Relaxed structures from a DFT study of S substituting for Si at the (114)[1-10] symmetric tilt grain boundary in C11b MoSi2

They can include metastable forms and reference structures, such as a clean host or a free molecule. Learned potentials proposed many of the starting structures, and made any amorphous part.

A periodic cell (Mo48SSi95), relaxed in r2SCAN with the first 24 atoms held:
144
Lattice="6.792 -5.9819 0 6.792 5.9819 0 0 0 24.0344" pbc="T T T"
Si 7.597 -3.349 0.242
Si 5.333 2.633 0.242
Si 9.861 2.633 0.242
Mo 2.32 -0.952 0.492
Mo 6.848 -0.952 0.492
Mo 11.376 -0.952 0.492
Si 2.655 1.518 0.981
Si 7.183 1.518 0.981
Si 11.711 1.518 0.981
Si 4.716 -1.73 1.651
Si 9.244 -1.73 1.651
Si 6.98 4.252 1.651
Si 2.054 0.121 22.04
Si 6.582 0.121 22.04
Si 11.11 0.121 22.04
Si 6.552 -2.538 22.349
Si 4.288 3.444 22.349
Si 8.816 3.444 22.349
Mo 6.556 -5.119 22.925
Mo 4.292 0.863 22.925
Mo 8.82 0.863 22.925
Si 4.53 -1.563 23.307
Si 9.058 -1.563 23.307
Si 6.794 4.419 23.307
Mo 7.039 -5.203 2.06
Mo 4.775 0.78 2.059
Mo 9.304 0.779 2.059
Si 6.965 -2.637 2.55
Si 4.701 3.346 2.554
Si 9.229 3.346 2.553
Si 2.481 -0.05 3.005
Si 7.011 -0.051 3
Si 11.538 -0.053 3.003
Mo 4.733 -3.478 3.506
Mo 9.26 -3.477 3.509
Mo 6.997 2.506 3.508
Si 4.736 -0.902 4.04
Si 9.266 -0.903 4.044
Si 7.001 5.079 4.047
Si 6.996 -4.335 4.482
Si 9.26 1.649 4.482
Si 4.731 1.65 4.482
Mo 2.476 -1.771 4.989
Mo 7.004 -1.773 4.98
Mo 11.532 -1.772 4.99
Si 2.47 0.788 5.504
Si 7.003 0.785 5.49
Si 11.528 0.781 5.495
Si 4.737 -2.629 5.953
Si 9.263 -2.626 5.968
Si 7.001 3.359 5.967
Mo 0.206 -0.059 6.47
Mo 4.739 -0.058 6.451
Mo 9.269 -0.057 6.462
Si 7 -3.476 6.982
Si 4.736 2.514 6.997
Si 9.267 2.515 6.991
Si 7.003 -0.903 7.436
Si 2.468 -0.891 7.468
Si 11.525 -0.907 7.466
Mo 7.003 1.645 7.95
Mo 11.521 1.636 7.946
Mo 2.464 1.647 7.962
Si 4.728 -1.761 8.407
Si 9.259 -1.755 8.463
Si 6.991 4.236 8.471
Si 7.003 -5.194 8.911
Si 4.737 0.796 8.874
Si 9.279 0.79 8.895
Mo 6.978 -2.629 9.374
Mo 4.716 3.339 9.425
Mo 9.249 3.355 9.414
Si 7.039 -0.112 9.927
Si 11.525 -0.124 10.015
Si 2.449 -0.1 10.061
Si 4.759 -3.466 10.305
Si 7.034 2.528 10.317
Si 9.227 -3.41 10.376
Mo 4.811 -0.895 10.789
Mo 9.279 -0.867 10.906
Mo 7.007 5.116 10.914
Si 6.776 -4.395 11.284
Si 4.428 1.507 11.273
Si 9.037 1.547 11.29
Si 3.652 -2.631 12.197
Si 5.908 3.289 12.204
Si 8.234 -2.5 12.372
Mo 6.728 0.847 12.489
Mo 11.257 0.974 12.5
S 6.141 -1.463 12.588
Mo 2.077 1.032 12.565
Si 1.857 -1.494 13.015
Si 10.943 -1.505 13.024
Si 6.58 -4.303 13.73
Si 4.261 1.721 13.68
Si 8.863 1.717 13.681
Mo 4.374 -0.818 14.053
Mo 8.883 -0.738 14.122
Mo 6.532 5.186 14.08
Si 4.371 -3.333 14.566
Si 8.837 -3.318 14.595
Si 6.609 2.607 14.565
Si 2.043 0.055 15.028
Si 6.62 0.013 15.07
Si 11.101 0.05 15.053
Mo 4.333 3.459 15.536
Mo 8.852 3.493 15.514
Mo 6.596 -2.53 15.621
Si 6.591 -5.091 16.096
Si 4.337 0.895 16.07
Si 8.861 0.915 16.086
Si 4.338 -1.657 16.515
Si 8.859 -1.648 16.534
Si 6.591 4.323 16.511
Mo 2.072 1.761 17.023
Mo 6.591 1.765 17.009
Mo 11.108 1.769 17.02
Si 2.064 -0.79 17.527
Si 6.591 -0.79 17.543
Si 11.119 -0.788 17.533
Si 6.593 -3.352 17.999
Si 4.326 2.618 17.999
Si 8.854 2.625 17.995
Mo 4.319 0.056 18.493
Mo 8.854 0.058 18.505
Mo 13.379 0.051 18.496
Si 4.324 -2.515 19.028
Si 8.85 -2.518 19.03
Si 6.587 3.466 19.025
Si 2.057 0.898 19.495
Si 6.587 0.897 19.495
Si 11.115 0.9 19.495
Mo 2.06 -1.643 19.983
Mo 6.588 -1.645 19.994
Mo 11.118 -1.644 19.986
Si 6.587 -4.237 20.494
Si 4.324 1.745 20.493
Si 8.852 1.746 20.493
Si 4.317 -0.784 20.931
Si 8.845 -0.784 20.933
Si 6.581 5.196 20.933
Mo 4.332 -3.35 21.433
Mo 8.86 -3.352 21.433
Mo 6.595 2.632 21.431

A periodic cell (Mo48SSi95), relaxed in r2SCAN with the first 24 atoms held:
144
Lattice="6.792 -5.9819 0 6.792 5.9819 0 0 0 24.0344" pbc="T T T"
Si 7.597 -3.349 0.242
Si 5.333 2.633 0.242
Si 9.861 2.633 0.242
Mo 2.32 -0.952 0.492
Mo 6.848 -0.952 0.492
Mo 11.376 -0.952 0.492
Si 2.655 1.518 0.981
Si 7.183 1.518 0.981
Si 11.711 1.518 0.981
Si 4.716 -1.73 1.651
Si 9.244 -1.73 1.651
Si 6.98 4.252 1.651
Si 2.054 0.121 22.04
Si 6.582 0.121 22.04
Si 11.11 0.121 22.04
Si 6.552 -2.538 22.349
Si 4.288 3.444 22.349
Si 8.816 3.444 22.349
Mo 6.556 -5.119 22.925
Mo 4.292 0.863 22.925
Mo 8.82 0.863 22.925
Si 4.53 -1.563 23.307
Si 9.058 -1.563 23.307
Si 6.794 4.419 23.307
Mo 7.049 -5.207 2.058
Mo 4.785 0.776 2.058
Mo 9.314 0.777 2.058
Si 6.973 -2.641 2.552
Si 4.71 3.341 2.556
Si 9.238 3.341 2.556
Si 2.493 -0.057 3.005
Si 7.022 -0.056 3.003
Si 11.549 -0.058 3.004
Mo 4.746 -3.485 3.505
Mo 9.274 -3.485 3.504
Mo 7.01 2.498 3.508
Si 4.753 -0.91 4.047
Si 9.283 -0.912 4.045
Si 7.018 5.069 4.048
Si 7.013 -4.346 4.481
Si 4.748 1.64 4.486
Si 9.277 1.64 4.485
Mo 2.495 -1.783 4.989
Mo 7.025 -1.785 4.978
Mo 11.553 -1.783 4.99
Si 2.493 0.769 5.5
Si 7.024 0.772 5.498
Si 11.55 0.771 5.498
Si 4.76 -2.641 5.965
Si 9.288 -2.641 5.964
Si 7.023 3.342 5.973
Mo 0.233 -0.077 6.466
Mo 4.764 -0.071 6.459
Mo 9.292 -0.073 6.459
Si 7.026 -3.493 6.973
Si 4.762 2.493 7.003
Si 9.294 2.498 6.998
Si 7.027 -0.916 7.448
Si 2.5 -0.915 7.477
Si 11.555 -0.921 7.471
Mo 2.508 1.617 7.949
Mo 11.55 1.62 7.948
Mo 7.029 1.627 7.956
Si 4.76 -1.77 8.444
Si 9.289 -1.774 8.441
Si 7.022 4.21 8.476
Si 7.039 -5.222 8.897
Si 4.783 0.754 8.912
Si 9.3 0.765 8.901
Mo 7.018 -2.669 9.334
Mo 4.738 3.324 9.43
Mo 9.286 3.338 9.415
Si 7.07 -0.146 10.008
Si 11.559 -0.138 10.02
Si 2.53 -0.149 10.069
Si 4.814 -3.475 10.33
Si 9.232 -3.472 10.313
Si 7.071 2.502 10.326
Mo 4.901 -0.946 10.883
Mo 9.312 -0.913 10.864
Mo 7.074 5.097 10.921
Si 6.803 -4.437 11.257
Si 4.457 1.47 11.285
Si 9.077 1.522 11.292
Si 3.742 -2.627 12.239
Si 5.914 3.324 12.167
S 8.446 -2.433 12.404
Mo 11.286 0.939 12.501
Mo 6.693 0.956 12.523
Mo 2.087 1.085 12.578
Si 1.879 -1.479 12.991
Si 6.417 -1.531 12.979
Si 10.998 -1.492 13.104
Si 6.584 -4.27 13.672
Si 8.842 1.717 13.678
Si 4.305 1.752 13.672
Mo 4.242 -0.756 14.06
Mo 8.816 -0.768 14.136
Mo 6.528 5.212 14.091
Si 4.326 -3.333 14.559
Si 6.594 2.646 14.558
Si 8.845 -3.366 14.671
Si 2.028 0.052 15.043
Si 6.556 0.069 15.011
Si 11.085 0.081 15.049
Mo 6.564 -2.482 15.502
Mo 4.297 3.489 15.546
Mo 8.831 3.494 15.525
Si 6.566 -5.066 16.075
Si 4.303 0.92 16.069
Si 8.823 0.927 16.079
Si 4.303 -1.631 16.492
Si 8.832 -1.629 16.536
Si 6.574 4.342 16.514
Mo 2.033 1.782 17.044
Mo 6.56 1.784 17.014
Mo 11.1 1.79 17.012
Si 2.041 -0.777 17.528
Si 6.563 -0.773 17.523
Si 11.1 -0.772 17.536
Si 6.568 -3.35 18.002
Si 4.307 2.63 18.009
Si 8.833 2.636 17.993
Mo 4.304 0.064 18.488
Mo 8.831 0.069 18.496
Mo 13.361 0.066 18.495
Si 4.307 -2.504 19.022
Si 8.835 -2.506 19.034
Si 6.571 3.476 19.025
Si 2.045 0.902 19.502
Si 6.572 0.909 19.49
Si 11.099 0.91 19.492
Mo 2.049 -1.637 19.984
Mo 6.576 -1.634 19.982
Mo 11.105 -1.635 19.987
Si 6.576 -4.229 20.493
Si 4.314 1.751 20.494
Si 8.842 1.753 20.492
Si 4.309 -0.779 20.93
Si 8.836 -0.778 20.933
Si 6.574 5.203 20.932
Mo 4.325 -3.345 21.43
Mo 8.853 -3.347 21.435
Mo 6.588 2.636 21.43

A periodic cell (Mo48SSi95), relaxed in r2SCAN with the first 24 atoms held:
144
Lattice="6.792 -5.9819 0 6.792 5.9819 0 0 0 24.0344" pbc="T T T"
Si 7.597 -3.349 0.242
Si 5.333 2.633 0.242
Si 9.861 2.633 0.242
Mo 2.32 -0.952 0.492
Mo 6.848 -0.952 0.492
Mo 11.376 -0.952 0.492
Si 2.655 1.518 0.981
Si 7.183 1.518 0.981
Si 11.711 1.518 0.981
Si 4.716 -1.73 1.651
Si 9.244 -1.73 1.651
Si 6.98 4.252 1.651
Si 2.054 0.121 22.04
Si 6.582 0.121 22.04
Si 11.11 0.121 22.04
Si 6.552 -2.538 22.349
Si 4.288 3.444 22.349
Si 8.816 3.444 22.349
Mo 6.556 -5.119 22.925
Mo 4.292 0.863 22.925
Mo 8.82 0.863 22.925
Si 4.53 -1.563 23.307
Si 9.058 -1.563 23.307
Si 6.794 4.419 23.307
Mo 7.045 -5.203 2.064
Mo 4.782 0.781 2.066
Mo 9.309 0.781 2.066
Si 6.97 -2.637 2.549
Si 4.708 3.348 2.557
Si 9.234 3.348 2.556
Si 2.488 -0.051 3.004
Si 11.547 -0.051 3.004
Si 7.018 -0.049 3.004
Mo 4.742 -3.476 3.513
Mo 9.27 -3.476 3.514
Mo 7.005 2.507 3.52
Si 4.747 -0.901 4.046
Si 9.276 -0.901 4.046
Si 7.011 5.078 4.049
Si 7.006 -4.333 4.483
Si 4.742 1.652 4.486
Si 9.271 1.651 4.485
Mo 2.489 -1.77 4.996
Mo 7.017 -1.772 4.985
Mo 11.545 -1.771 4.998
Si 2.483 0.787 5.501
Si 7.015 0.792 5.509
Si 11.545 0.785 5.5
Si 4.749 -2.625 5.964
Si 9.281 -2.625 5.966
Si 7.015 3.35 5.985
Mo 0.226 -0.059 6.471
Mo 4.757 -0.052 6.473
Mo 9.28 -0.052 6.471
Si 7.016 -3.474 6.992
Si 4.763 2.514 7.003
Si 9.27 2.512 7
Si 7.019 -0.932 7.405
Si 2.485 -0.895 7.466
Si 11.549 -0.898 7.467
Mo 2.474 1.648 7.964
Mo 7.015 1.629 7.983
Mo 11.556 1.647 7.958
Si 4.738 -1.752 8.441
Si 9.293 -1.753 8.443
Si 7.015 4.23 8.467
Si 7.023 -5.204 8.913
Si 4.682 0.799 8.896
Si 9.36 0.802 8.898
Mo 7.006 -2.596 9.393
Mo 4.744 3.35 9.409
Mo 9.279 3.358 9.402
Si 2.494 -0.113 10.035
Si 11.56 -0.115 10.029
S 7.021 -0.226 10.124
Si 4.784 -3.449 10.338
Si 9.305 -3.436 10.349
Si 7.065 2.606 10.37
Mo 4.815 -0.867 10.87
Mo 9.288 -0.854 10.867
Mo 7.052 5.124 10.905
Si 6.821 -4.387 11.295
Si 4.528 1.574 11.307
Si 9.106 1.604 11.303
Si 3.776 -2.605 12.281
Si 8.307 -2.601 12.302
Si 5.995 3.365 12.287
Mo 2.213 0.968 12.509
Mo 6.744 0.956 12.491
Mo 11.293 0.955 12.494
Si 1.875 -1.524 13.011
Si 10.915 -1.513 13.007
Si 6.399 -1.544 13.054
Si 6.605 -4.263 13.679
Si 4.34 1.715 13.687
Si 8.859 1.719 13.684
Mo 4.26 -0.79 14.093
Mo 8.797 -0.781 14.097
Mo 6.533 5.196 14.087
Si 4.345 -3.354 14.579
Si 8.88 -3.351 14.584
Si 6.613 2.633 14.576
Si 2.032 0.049 15.032
Si 11.095 0.047 15.03
Si 6.562 0.058 15.026
Mo 6.576 -2.502 15.53
Mo 4.315 3.479 15.534
Mo 8.842 3.478 15.53
Si 6.574 -5.08 16.074
Si 4.309 0.899 16.076
Si 8.838 0.9 16.076
Si 8.844 -1.65 16.517
Si 4.315 -1.65 16.515
Si 6.58 4.33 16.515
Mo 2.042 1.771 17.015
Mo 6.571 1.771 17.013
Mo 11.101 1.771 17.013
Si 2.048 -0.786 17.529
Si 6.576 -0.786 17.528
Si 11.104 -0.786 17.528
Si 6.575 -3.361 18
Si 4.312 2.624 17.997
Si 8.84 2.623 17.997
Mo 4.31 0.057 18.491
Mo 8.837 0.058 18.492
Mo 13.366 0.057 18.491
Si 4.312 -2.514 19.024
Si 8.84 -2.514 19.025
Si 6.576 3.467 19.025
Si 2.049 0.9 19.493
Si 6.576 0.9 19.492
Si 11.104 0.899 19.492
Mo 2.053 -1.642 19.983
Mo 6.581 -1.641 19.983
Mo 11.109 -1.642 19.983
Si 6.581 -4.235 20.493
Si 4.317 1.747 20.492
Si 8.845 1.747 20.492
Si 4.312 -0.784 20.931
Si 8.84 -0.784 20.931
Si 6.576 5.198 20.931
Mo 4.327 -3.35 21.43
Mo 8.855 -3.35 21.43
Mo 6.591 2.632 21.431

A periodic cell (Mo48SSi95), relaxed in r2SCAN with the first 24 atoms held:
144
Lattice="6.792 -5.9819 0 6.792 5.9819 0 0 0 24.0344" pbc="T T T"
Si 7.597 -3.349 0.242
Si 5.333 2.633 0.242
Si 9.861 2.633 0.242
Mo 2.32 -0.952 0.492
Mo 6.848 -0.952 0.492
Mo 11.376 -0.952 0.492
Si 2.655 1.518 0.981
Si 7.183 1.518 0.981
Si 11.711 1.518 0.981
Si 4.716 -1.73 1.651
Si 9.244 -1.73 1.651
Si 6.98 4.252 1.651
Si 2.054 0.121 22.04
Si 6.582 0.121 22.04
Si 11.11 0.121 22.04
Si 6.552 -2.538 22.349
Si 4.288 3.444 22.349
Si 8.816 3.444 22.349
Mo 6.556 -5.119 22.925
Mo 4.292 0.863 22.925
Mo 8.82 0.863 22.925
Si 4.53 -1.563 23.307
Si 9.058 -1.563 23.307
Si 6.794 4.419 23.307
Mo 7.041 -5.205 2.06
Mo 4.777 0.777 2.062
Mo 9.305 0.777 2.061
Si 6.967 -2.639 2.555
Si 4.703 3.342 2.555
Si 9.231 3.343 2.555
Si 2.485 -0.054 3.005
Si 7.012 -0.055 3.005
Si 11.54 -0.055 3.003
Mo 4.736 -3.482 3.51
Mo 9.264 -3.481 3.512
Mo 7 2.501 3.51
Si 4.741 -0.908 4.048
Si 9.268 -0.908 4.048
Si 7.005 5.072 4.044
Si 7 -4.339 4.485
Si 4.736 1.643 4.486
Si 9.262 1.643 4.485
Mo 2.482 -1.779 4.989
Mo 7.009 -1.779 4.99
Mo 11.535 -1.78 4.989
Si 2.478 0.779 5.505
Si 7.005 0.776 5.501
Si 11.532 0.776 5.496
Si 4.742 -2.633 5.965
Si 9.269 -2.634 5.97
Si 7.005 3.348 5.967
Mo 0.215 -0.067 6.456
Mo 4.746 -0.066 6.466
Mo 9.271 -0.066 6.467
Si 7.006 -3.475 7
Si 4.744 2.501 7
Si 9.266 2.506 6.996
Si 2.477 -0.906 7.465
Si 7.008 -0.917 7.474
Si 11.532 -0.916 7.456
Mo 2.475 1.631 7.973
Mo 7.003 1.63 7.959
Mo 11.532 1.626 7.958
Si 4.744 -1.761 8.45
Si 9.26 -1.763 8.461
Si 6.999 4.219 8.461
Si 7.011 -5.227 8.862
Si 4.754 0.764 8.904
Si 9.263 0.777 8.903
Mo 6.993 -2.664 9.404
Mo 4.734 3.339 9.406
Mo 9.247 3.352 9.397
Si 2.507 -0.13 10.024
Si 7.025 -0.142 10.022
Si 11.513 -0.148 9.97
Si 4.701 -3.45 10.304
Si 7.04 2.514 10.335
Si 9.328 -3.41 10.36
Mo 4.807 -0.913 10.871
Mo 9.303 -0.863 10.888
Mo 7.024 5.153 10.891
S 6.808 -4.484 11.329
Si 4.531 1.519 11.282
Si 9.085 1.571 11.298
Si 5.995 3.357 12.244
Si 3.773 -2.634 12.288
Si 8.364 -2.557 12.372
Mo 2.118 0.988 12.53
Mo 6.735 0.959 12.506
Mo 11.347 0.955 12.476
Si 1.877 -1.539 13.009
Si 6.415 -1.532 12.968
Si 10.943 -1.508 13.02
Si 6.643 -4.248 13.721
Si 4.313 1.733 13.665
Si 8.852 1.741 13.678
Mo 4.28 -0.776 14.069
Mo 8.825 -0.76 14.112
Mo 6.548 5.205 14.083
Si 4.367 -3.343 14.574
Si 8.885 -3.331 14.616
Si 6.611 2.636 14.571
Si 2.05 0.054 15.031
Si 6.577 0.056 15.021
Si 11.105 0.059 15.031
Mo 6.586 -2.488 15.545
Mo 4.327 3.487 15.536
Mo 8.85 3.487 15.531
Si 6.586 -5.076 16.086
Si 4.323 0.911 16.067
Si 8.848 0.915 16.077
Si 4.321 -1.639 16.507
Si 8.856 -1.636 16.528
Si 6.591 4.335 16.515
Mo 2.055 1.778 17.023
Mo 6.579 1.779 17.013
Mo 11.111 1.78 17.009
Si 2.056 -0.779 17.527
Si 6.583 -0.775 17.529
Si 11.114 -0.778 17.529
Si 6.583 -3.349 17.999
Si 4.321 2.629 17.999
Si 8.848 2.63 17.996
Mo 4.316 0.063 18.488
Mo 8.846 0.065 18.494
Mo 13.373 0.063 18.492
Si 4.318 -2.508 19.023
Si 8.846 -2.51 19.028
Si 6.582 3.472 19.024
Si 2.055 0.903 19.496
Si 6.582 0.905 19.491
Si 11.11 0.904 19.493
Mo 2.057 -1.638 19.983
Mo 6.585 -1.637 19.984
Mo 11.113 -1.637 19.984
Si 6.584 -4.232 20.493
Si 4.321 1.75 20.492
Si 8.848 1.75 20.492
Si 4.315 -0.781 20.93
Si 8.843 -0.781 20.931
Si 6.579 5.2 20.932
Mo 4.33 -3.348 21.429
Mo 8.858 -3.348 21.431
Mo 6.593 2.634 21.429

A periodic cell (Mo48SSi95), relaxed in r2SCAN with the first 24 atoms held:
144
Lattice="6.792 -5.9819 0 6.792 5.9819 0 0 0 24.0344" pbc="T T T"
Si 7.597 -3.349 0.242
Si 5.333 2.633 0.242
Si 9.861 2.633 0.242
Mo 2.32 -0.952 0.492
Mo 6.848 -0.952 0.492
Mo 11.376 -0.952 0.492
Si 2.655 1.518 0.981
Si 7.183 1.518 0.981
Si 11.711 1.518 0.981
Si 4.716 -1.73 1.651
Si 9.244 -1.73 1.651
Si 6.98 4.252 1.651
Si 2.054 0.121 22.04
Si 6.582 0.121 22.04
Si 11.11 0.121 22.04
Si 6.552 -2.538 22.349
Si 4.288 3.444 22.349
Si 8.816 3.444 22.349
Mo 6.556 -5.119 22.925
Mo 4.292 0.863 22.925
Mo 8.82 0.863 22.925
Si 4.53 -1.563 23.307
Si 9.058 -1.563 23.307
Si 6.794 4.419 23.307
Mo 7.058 -5.2 2.064
Mo 4.795 0.782 2.064
Mo 9.322 0.782 2.065
Si 6.981 -2.634 2.56
Si 4.718 3.348 2.558
Si 9.246 3.347 2.559
Si 2.504 -0.051 3.007
Si 7.032 -0.05 3.01
Si 11.56 -0.048 3.009
Mo 4.758 -3.475 3.515
Mo 9.286 -3.476 3.511
Mo 7.022 2.506 3.513
Si 4.769 -0.903 4.053
Si 9.296 -0.901 4.052
Si 7.033 5.081 4.051
Si 7.027 -4.33 4.492
Si 4.764 1.649 4.489
Si 9.291 1.65 4.492
Mo 2.513 -1.771 4.996
Mo 7.039 -1.77 5
Mo 11.569 -1.77 4.992
Si 2.513 0.785 5.5
Si 7.039 0.787 5.51
Si 11.569 0.787 5.511
Si 4.779 -2.625 5.982
Si 9.307 -2.624 5.971
Si 7.044 3.359 5.976
Mo 0.258 -0.053 6.471
Mo 4.784 -0.061 6.477
Mo 9.311 -0.054 6.474
Si 7.051 -3.468 7.013
Si 4.789 2.515 6.993
Si 9.316 2.51 7.01
Si 2.525 -0.905 7.47
Si 7.049 -0.9 7.482
Si 11.584 -0.891 7.473
Mo 2.526 1.643 7.945
Mo 7.053 1.643 7.966
Mo 11.586 1.649 7.981
Si 4.79 -1.754 8.49
Si 9.324 -1.75 8.456
Si 7.06 4.239 8.463
Si 7.066 -5.197 8.919
Si 4.802 0.79 8.904
Si 9.333 0.782 8.918
Mo 9.308 3.35 9.436
Mo 4.789 3.36 9.39
Mo 7.052 -2.629 9.463
Si 2.543 -0.106 9.989
Si 7.064 -0.111 10.04
Si 11.61 -0.123 10.068
Si 9.389 -3.463 10.308
Si 7.056 2.556 10.346
Si 4.844 -3.469 10.358
Mo 4.825 -0.856 10.919
Mo 9.374 -0.889 10.881
Mo 7.127 5.108 10.884
Si 6.909 -4.447 11.346
Si 9.027 1.521 11.283
Si 4.614 1.595 11.268
Si 8.331 -2.659 12.216
Si 3.618 -2.61 12.151
Si 6.043 3.423 12.286
Mo 2.399 0.926 12.411
Mo 6.717 1.001 12.534
Mo 11.132 0.972 12.608
Si 6.425 -1.458 12.934
Si 1.844 -1.473 13.04
Si 10.895 -1.527 12.985
S 6.34 -4.264 13.637
Si 4.398 1.745 13.648
Si 8.84 1.731 13.675
Mo 4.267 -0.798 14.062
Mo 8.753 -0.789 14.063
Mo 6.478 5.251 14.099
Si 8.918 -3.366 14.544
Si 4.229 -3.323 14.585
Si 6.595 2.648 14.578
Si 6.537 0.036 15.026
Si 2.022 0.065 14.999
Si 11.017 0.035 15.058
Mo 6.543 -2.529 15.499
Mo 4.292 3.479 15.525
Mo 8.799 3.5 15.541
Si 6.539 -5.102 16.109
Si 4.289 0.898 16.058
Si 8.799 0.903 16.068
Si 4.299 -1.653 16.509
Si 8.796 -1.656 16.488
Si 6.551 4.336 16.516
Mo 2.017 1.77 16.987
Mo 6.55 1.771 17.01
Mo 11.07 1.773 17.01
Si 2.027 -0.779 17.52
Si 6.555 -0.795 17.509
Si 11.076 -0.789 17.532
Si 6.553 -3.355 17.981
Si 4.293 2.622 17.99
Si 8.816 2.625 17.998
Mo 4.293 0.059 18.479
Mo 8.818 0.055 18.483
Mo 13.345 0.058 18.498
Si 4.294 -2.514 19.022
Si 8.825 -2.515 19.015
Si 6.56 3.467 19.024
Si 2.034 0.898 19.486
Si 6.562 0.897 19.489
Si 11.086 0.899 19.494
Mo 2.042 -1.641 19.98
Mo 6.568 -1.642 19.974
Mo 11.095 -1.644 19.979
Si 6.572 -4.234 20.49
Si 4.308 1.746 20.489
Si 8.834 1.746 20.491
Si 4.305 -0.783 20.927
Si 8.829 -0.784 20.927
Si 6.567 5.196 20.933
Mo 4.321 -3.35 21.427
Mo 8.849 -3.35 21.423
Mo 6.585 2.631 21.428

A periodic cell (Mo48SSi95), relaxed in r2SCAN with the first 24 atoms held:
144
Lattice="6.792 -5.9819 0 6.792 5.9819 0 0 0 24.0344" pbc="T T T"
Si 7.597 -3.349 0.242
Si 5.333 2.633 0.242
Si 9.861 2.633 0.242
Mo 2.32 -0.952 0.492
Mo 6.848 -0.952 0.492
Mo 11.376 -0.952 0.492
Si 2.655 1.518 0.981
Si 7.183 1.518 0.981
Si 11.711 1.518 0.981
Si 4.716 -1.73 1.651
Si 9.244 -1.73 1.651
Si 6.98 4.252 1.651
Si 2.054 0.121 22.04
Si 6.582 0.121 22.04
Si 11.11 0.121 22.04
Si 6.552 -2.538 22.349
Si 4.288 3.444 22.349
Si 8.816 3.444 22.349
Mo 6.556 -5.119 22.925
Mo 4.292 0.863 22.925
Mo 8.82 0.863 22.925
Si 4.53 -1.563 23.307
Si 9.058 -1.563 23.307
Si 6.794 4.419 23.307
Mo 7.042 -5.203 2.067
Mo 4.78 0.78 2.067
Mo 9.307 0.781 2.074
Si 6.968 -2.634 2.553
Si 4.706 3.347 2.552
Si 9.233 3.345 2.556
Si 2.487 -0.053 3.001
Si 7.016 -0.05 3.003
Si 11.544 -0.05 3.003
Mo 4.739 -3.476 3.52
Mo 9.266 -3.479 3.506
Mo 7.002 2.506 3.52
Si 4.742 -0.902 4.047
Si 7.012 5.079 4.047
Si 9.272 -0.895 4.055
Si 7.001 -4.334 4.482
Si 4.742 1.648 4.481
Si 9.267 1.645 4.499
Mo 2.485 -1.772 4.997
Mo 7.015 -1.769 5
Mo 11.538 -1.77 4.998
Si 2.482 0.778 5.499
Si 7.019 0.786 5.507
Si 11.529 0.785 5.503
Si 9.274 -2.661 5.908
Si 4.743 -2.623 5.971
Si 7.015 3.359 5.972
Mo 0.233 -0.052 6.468
Mo 4.739 -0.051 6.469
Mo 9.278 -0.07 6.492
Si 7.001 -3.475 6.984
Si 4.758 2.506 6.982
Si 9.276 2.514 7.002
Si 11.615 -0.884 7.443
Si 2.484 -0.894 7.477
Si 6.94 -0.879 7.45
Mo 7.009 1.644 7.973
Mo 11.54 1.64 7.964
Mo 2.481 1.674 7.964
S 9.279 -1.772 8.512
Si 4.743 -1.747 8.475
Si 7.011 4.231 8.475
Si 7.025 -5.19 8.911
Si 4.748 0.791 8.914
Si 9.283 0.855 8.93
Mo 7.04 -2.614 9.375
Mo 4.696 3.363 9.364
Mo 9.266 3.359 9.414
Si 2.492 -0.128 10.04
Si 11.574 -0.096 10.032
Si 7.014 -0.101 10.053
Si 4.795 -3.439 10.339
Si 9.297 -3.525 10.416
Si 7.035 2.556 10.363
Mo 9.333 -0.908 10.819
Mo 4.789 -0.868 10.897
Mo 7.038 5.12 10.895
Si 6.82 -4.395 11.305
Si 9.052 1.52 11.304
Si 4.565 1.576 11.299
Si 3.712 -2.632 12.245
Si 8.316 -2.592 12.311
Si 6.029 3.38 12.316
Mo 2.219 0.956 12.519
Mo 6.709 0.975 12.53
Mo 11.28 0.955 12.491
Si 1.877 -1.518 13.028
Si 6.403 -1.521 13.006
Si 10.921 -1.514 12.985
Si 6.602 -4.259 13.682
Si 4.344 1.723 13.684
Si 8.853 1.724 13.685
Mo 4.274 -0.782 14.083
Mo 8.803 -0.781 14.089
Mo 6.544 5.207 14.095
Si 8.881 -3.351 14.585
Si 4.347 -3.344 14.569
Si 6.614 2.635 14.593
Si 2.043 0.05 15.041
Si 6.567 0.051 15.032
Si 11.098 0.052 15.024
Mo 6.581 -2.501 15.529
Mo 4.316 3.482 15.533
Mo 8.847 3.481 15.536
Si 6.577 -5.077 16.075
Si 4.315 0.903 16.076
Si 8.843 0.904 16.075
Si 4.322 -1.649 16.511
Si 8.847 -1.646 16.512
Si 6.583 4.335 16.518
Mo 2.048 1.774 17.016
Mo 6.575 1.772 17.019
Mo 11.103 1.774 17.012
Si 2.052 -0.785 17.53
Si 6.579 -0.785 17.527
Si 11.106 -0.783 17.527
Si 6.578 -3.357 17.996
Si 4.315 2.626 17.996
Si 8.844 2.624 17.998
Mo 4.313 0.058 18.491
Mo 8.84 0.059 18.491
Mo 13.368 0.059 18.493
Si 4.315 -2.512 19.023
Si 8.842 -2.512 19.024
Si 6.578 3.469 19.025
Si 2.051 0.901 19.493
Si 6.579 0.901 19.493
Si 11.106 0.902 19.491
Mo 2.055 -1.641 19.984
Mo 6.583 -1.641 19.983
Mo 11.11 -1.64 19.983
Si 6.582 -4.234 20.492
Si 4.318 1.748 20.492
Si 8.846 1.747 20.492
Si 4.313 -0.783 20.931
Si 8.841 -0.783 20.931
Si 6.577 5.199 20.931
Mo 4.328 -3.35 21.43
Mo 8.856 -3.35 21.43
Mo 6.592 2.632 21.431
